Relaxed structures: Fm-3m HfN(100) on P4/mmm NbRu(101)

4 cells of HfN(100) on 3 of NbRu(101), with [001] along [10-1]; the film is strained by +1.0% and +1.0% in the plane and −0.1% along its normal. The learned potential PET-MAD placed the film on the substrate, for up to three pairs of terminations. DFT then relaxed up to 6 Å on each side of the interface, with the rest of the substrate held and the rest of the film rigid, and the same atoms of each slab alone.

The strained slab of Fm-3m HfN(100) alone (24 Hf and 24 N atoms), relaxed in r2SCAN+rVV10:
48
Lattice="0 4.559 0 -9.1159 0 0 0 0 25.6" pbc="T T F"
N -6.835 0.184 7.143
N -2.277 0.184 7.143
N -9.114 2.464 7.143
N -4.556 2.464 7.143
Hf -9.114 0.184 7.316
Hf -4.556 0.184 7.316
Hf -6.835 2.464 7.316
Hf -2.277 2.464 7.316
N -9.114 0.184 9.4
N -4.556 0.184 9.4
N -6.835 2.464 9.4
N -2.277 2.464 9.4
Hf -6.835 0.184 9.494
Hf -2.277 0.184 9.494
Hf -9.114 2.464 9.494
Hf -4.556 2.464 9.494
Hf -9.114 0.185 11.635
Hf -4.556 0.185 11.635
Hf -6.835 2.464 11.635
Hf -2.277 2.464 11.635
N -6.835 0.185 11.74
N -2.277 0.185 11.74
N -9.114 2.465 11.74
N -4.556 2.465 11.74
N -9.114 0.185 13.919
Hf -6.835 0.185 13.919
N -4.556 0.185 13.919
Hf -2.277 0.185 13.919
Hf -9.114 2.465 13.919
N -6.835 2.465 13.919
Hf -4.556 2.465 13.919
N -2.277 2.465 13.919
Hf -9.112 0.185 16.164
N -6.832 0.185 16.188
Hf -4.554 0.185 16.164
N -2.275 0.185 16.188
N -9.111 2.464 16.188
Hf -6.833 2.465 16.164
N -4.553 2.464 16.188
Hf -2.275 2.465 16.164
Hf -6.831 0.185 18.316
Hf -2.273 0.185 18.316
Hf -9.11 2.465 18.316
Hf -4.552 2.465 18.316
N -9.111 0.185 18.507
N -4.553 0.185 18.507
N -6.832 2.465 18.507
N -2.274 2.465 18.507
